Relaxed structures: F-43m ZnSe(110) on Fd-3m C(110)

3 cells of ZnSe(110) on 8 of C(110), with [1-1-2] along [001]; the film is strained by +2.9% and +2.9% in the plane and −1.8% along its normal. The learned potential PET-MAD placed the film on the substrate, for up to three pairs of terminations. DFT then relaxed up to 6 Å on each side of the interface, with the rest of the substrate held and the rest of the film rigid, and the same atoms of each slab alone.

The interface (176 C, 16 H, 30 Se and 30 Zn atoms), relaxed in r2SCAN+rVV10:
252
Lattice="0 7.1176 0 -10.0658 0 0 0 0 46.08" pbc="T T F"
H -7.551 1.197 6.623
H -5.034 1.197 6.623
H -2.518 1.197 6.623
H -0.001 1.197 6.623
H -8.808 3.25 6.624
H -6.292 3.25 6.624
H -3.775 3.25 6.624
H -1.259 3.25 6.624
H -7.551 4.755 6.623
H -5.034 4.755 6.623
H -2.518 4.755 6.623
H -0.001 4.755 6.623
H -8.808 6.809 6.624
H -6.292 6.809 6.624
H -3.775 6.809 6.624
H -1.259 6.809 6.624
C -7.55 1.797 7.535
C -5.033 1.797 7.535
C -2.517 1.797 7.535
C 0 1.797 7.535
C -8.808 2.65 7.535
C -6.291 2.65 7.535
C -3.775 2.65 7.535
C -1.258 2.65 7.535
C -7.55 5.356 7.535
C -5.033 5.356 7.535
C -2.517 5.356 7.535
C 0 5.356 7.535
C -8.808 6.209 7.535
C -6.291 6.209 7.535
C -3.775 6.209 7.535
C -1.258 6.209 7.535
C -8.808 0.003 8.763
C -6.292 0.003 8.763
C -3.775 0.003 8.763
C -1.259 0.003 8.763
C -7.55 0.886 8.763
C -5.033 0.886 8.763
C -2.517 0.886 8.763
C 0 0.886 8.763
C -8.808 3.561 8.763
C -6.292 3.561 8.763
C -3.775 3.561 8.763
C -1.259 3.561 8.763
C -7.55 4.444 8.763
C -5.033 4.444 8.763
C -2.517 4.444 8.763
C 0 4.444 8.763
C -7.549 1.778 10.019
C -5.033 1.778 10.019
C -2.516 1.778 10.019
C 0 1.778 10.019
C -8.808 2.669 10.019
C -6.292 2.669 10.019
C -3.775 2.669 10.019
C -1.259 2.669 10.019
C -7.549 5.337 10.019
C -5.033 5.337 10.019
C -2.516 5.337 10.019
C 0 5.337 10.019
C -8.808 6.228 10.019
C -6.292 6.228 10.019
C -3.775 6.228 10.019
C -1.259 6.228 10.019
C -8.808 0 11.273
C -6.291 0 11.273
C -3.775 0 11.273
C -1.258 0 11.273
C -7.549 0.89 11.273
C -5.033 0.89 11.273
C -2.517 0.89 11.273
C 0 0.89 11.273
C -8.808 3.559 11.273
C -6.291 3.559 11.273
C -3.775 3.559 11.273
C -1.258 3.559 11.273
C -7.549 4.449 11.273
C -5.033 4.449 11.273
C -2.517 4.449 11.273
C 0 4.449 11.273
C -7.549 1.779 12.532
C -5.033 1.779 12.532
C -2.517 1.779 12.532
C 0 1.779 12.532
C -8.808 2.669 12.532
C -6.291 2.669 12.532
C -3.775 2.669 12.532
C -1.258 2.669 12.532
C -7.549 5.338 12.532
C -5.033 5.338 12.532
C -2.517 5.338 12.532
C 0 5.338 12.532
C -8.808 6.228 12.532
C -6.291 6.228 12.532
C -3.775 6.228 12.532
C -1.258 6.228 12.532
C -8.808 0 13.79
C -6.291 0 13.79
C -3.775 0 13.79
C -1.258 0 13.79
C -7.549 0.89 13.79
C -5.033 0.89 13.79
C -2.517 0.89 13.79
C 0 0.89 13.79
C -8.808 3.559 13.79
C -6.291 3.559 13.79
C -3.775 3.559 13.79
C -1.258 3.559 13.79
C -7.549 4.449 13.79
C -5.033 4.449 13.79
C -2.517 4.449 13.79
C 0 4.449 13.79
C -7.549 1.779 15.048
C -5.033 1.779 15.048
C -2.517 1.779 15.048
C 0 1.779 15.048
C -8.808 2.669 15.048
C -6.291 2.669 15.048
C -3.775 2.669 15.048
C -1.258 2.669 15.048
C -7.549 5.338 15.048
C -5.033 5.338 15.048
C -2.517 5.338 15.048
C 0 5.338 15.048
C -8.808 6.228 15.048
C -6.291 6.228 15.048
C -3.775 6.228 15.048
C -1.258 6.228 15.048
C -8.808 0 16.306
C -6.291 0 16.306
C -3.775 0 16.306
C -1.258 0 16.306
C -7.549 0.89 16.306
C -5.033 0.89 16.306
C -2.517 0.89 16.306
C 0 0.89 16.306
C -8.808 3.559 16.306
C -6.291 3.559 16.306
C -3.775 3.559 16.306
C -1.258 3.559 16.306
C -7.549 4.449 16.306
C -5.033 4.449 16.306
C -2.517 4.449 16.306
C 0 4.449 16.306
C -2.518 1.794 17.547
C -10.063 1.788 17.561
C -7.55 1.786 17.555
C -5.034 1.786 17.564
C -8.807 2.668 17.565
C -6.283 2.671 17.559
C -3.776 2.684 17.579
C -1.259 2.67 17.568
C -10.061 5.332 17.56
C -7.552 5.33 17.555
C -5.031 5.344 17.583
C -2.518 5.348 17.563
C -8.809 6.223 17.559
C -6.294 6.218 17.558
C -3.776 6.229 17.569
C -1.253 6.229 17.561
C -8.818 0.041 18.825
C -3.768 0.018 18.835
C -1.25 0.036 18.794
C -5.042 0.839 18.839
C -7.553 0.881 18.796
C -2.51 0.88 18.804
C -0.001 0.919 18.826
C -8.792 3.52 18.845
C -6.284 3.598 18.845
C -1.258 3.55 18.843
C -7.546 4.431 18.807
C -6.309 7.113 18.809
C -3.77 3.612 18.876
C -10.059 4.383 18.861
C -2.505 4.447 18.877
C -5.037 4.476 18.895
C -2.541 1.845 19.904
C -5.046 1.876 19.917
C -6.254 2.588 19.944
C -10.062 5.449 19.91
C -8.836 6.119 19.917
C -7.504 1.772 20.035
C -3.776 2.558 20.043
C -7.584 5.338 20.023
C -2.495 5.508 19.962
C -6.369 6.217 20.027
C -1.232 6.235 20.004
C -10.045 1.77 20.137
C -8.778 2.616 20.139
C -1.266 2.59 20.099
C -3.737 6.242 20.063
C -5.03 5.478 20.172
Zn -0.411 0.309 21.506
Se -7.153 0.455 21.535
Zn -8.05 3.994 21.465
Se -1.487 3.731 21.73
Zn -3.759 2.964 22.041
Se -5.124 4.893 22.106
Zn -3.54 6.273 23.392
Se -1.035 6.405 23.634
Se -4.314 1.481 23.809
Zn -6.727 1.577 23.775
Se -7.887 3.747 23.833
Zn -0.217 4.014 23.822
Se -7.762 0.305 25.603
Zn -0.199 0.412 25.637
Zn -6.84 5.127 25.64
Se -4.37 5.121 25.569
Se -1.095 2.725 25.675
Zn -3.55 2.807 25.702
Se -4.404 1.526 27.583
Zn -6.899 1.556 27.583
Se -7.759 3.899 27.583
Zn -0.189 3.929 27.583
Zn -3.544 6.301 27.583
Se -1.048 6.271 27.583
Se -7.759 0.34 29.544
Zn -0.189 0.37 29.544
Zn -3.544 2.742 29.544
Se -1.048 2.713 29.544
Zn -6.899 5.115 29.544
Se -4.404 5.085 29.544
Se -4.404 1.526 31.505
Zn -6.899 1.556 31.504
Se -7.759 3.899 31.505
Zn -0.189 3.929 31.504
Zn -3.544 6.301 31.504
Se -1.048 6.271 31.505
Se -7.759 0.34 33.465
Zn -0.189 0.37 33.465
Zn -3.544 2.742 33.465
Se -1.048 2.713 33.465
Zn -6.899 5.115 33.465
Se -4.404 5.085 33.465
Se -4.392 1.538 35.436
Zn -6.891 1.563 35.403
Se -7.748 3.911 35.436
Zn -0.18 3.936 35.403
Zn -3.535 6.308 35.403
Se -1.037 6.284 35.436
Se -7.756 0.342 37.382
Zn -0.185 0.373 37.446
Zn -3.54 2.745 37.446
Se -1.046 2.714 37.382
Zn -6.895 5.118 37.446
Se -4.401 5.087 37.382
Zn -6.653 1.902 38.848
Zn -10.009 4.275 38.848
Zn -3.298 6.647 38.848
Se -4.342 1.612 39.448
Se -7.697 3.985 39.448
Se -0.987 6.357 39.448

The strained slab of F-43m ZnSe(110) alone (30 Se and 30 Zn atoms), relaxed in r2SCAN+rVV10:
60
Lattice="0 7.1176 0 -10.0658 0 0 0 0 32" pbc="T T F"
Se -7.685 0.377 7.078
Se -0.976 2.751 7.077
Se -4.33 5.125 7.076
Zn -9.995 0.671 7.678
Zn -3.286 3.044 7.677
Zn -6.64 5.415 7.677
Zn -6.882 1.513 9.079
Se -4.388 1.481 9.145
Se -7.746 3.853 9.145
Zn -0.173 3.885 9.079
Se -1.033 6.227 9.145
Zn -3.527 6.258 9.079
Se -7.735 0.307 11.088
Zn -0.167 0.331 11.122
Zn -3.523 2.704 11.122
Se -1.025 2.679 11.089
Zn -6.878 5.076 11.121
Se -4.38 5.053 11.088
Zn -6.888 1.509 13.059
Se -4.392 1.479 13.059
Se -7.747 3.852 13.059
Zn -0.177 3.881 13.059
Se -1.037 6.224 13.059
Zn -3.532 6.254 13.059
Se -7.747 0.293 15.02
Zn -0.177 0.322 15.02
Zn -3.532 2.695 15.02
Se -1.037 2.665 15.02
Se -4.392 5.038 15.02
Zn -6.888 5.067 15.02
Zn -6.888 1.509 16.98
Se -4.392 1.479 16.98
Se -7.747 3.852 16.98
Zn -0.177 3.881 16.98
Se -1.037 6.224 16.98
Zn -3.532 6.254 16.98
Se -7.747 0.293 18.941
Zn -0.177 0.322 18.941
Zn -3.532 2.695 18.941
Se -1.037 2.665 18.941
Se -4.392 5.038 18.941
Zn -6.888 5.067 18.941
Zn -6.879 1.516 20.878
Se -4.381 1.491 20.912
Se -7.736 3.864 20.912
Zn -0.169 3.888 20.878
Se -1.026 6.236 20.912
Zn -3.524 6.261 20.878
Se -7.744 0.295 22.857
Zn -0.173 0.326 22.922
Zn -3.528 2.698 22.922
Se -1.034 2.667 22.857
Se -4.389 5.04 22.857
Zn -6.884 5.071 22.922
Zn -6.642 1.855 24.324
Zn -9.997 4.228 24.324
Zn -3.286 6.6 24.324
Se -4.33 1.565 24.924
Se -7.686 3.938 24.924
Se -0.975 6.31 24.924
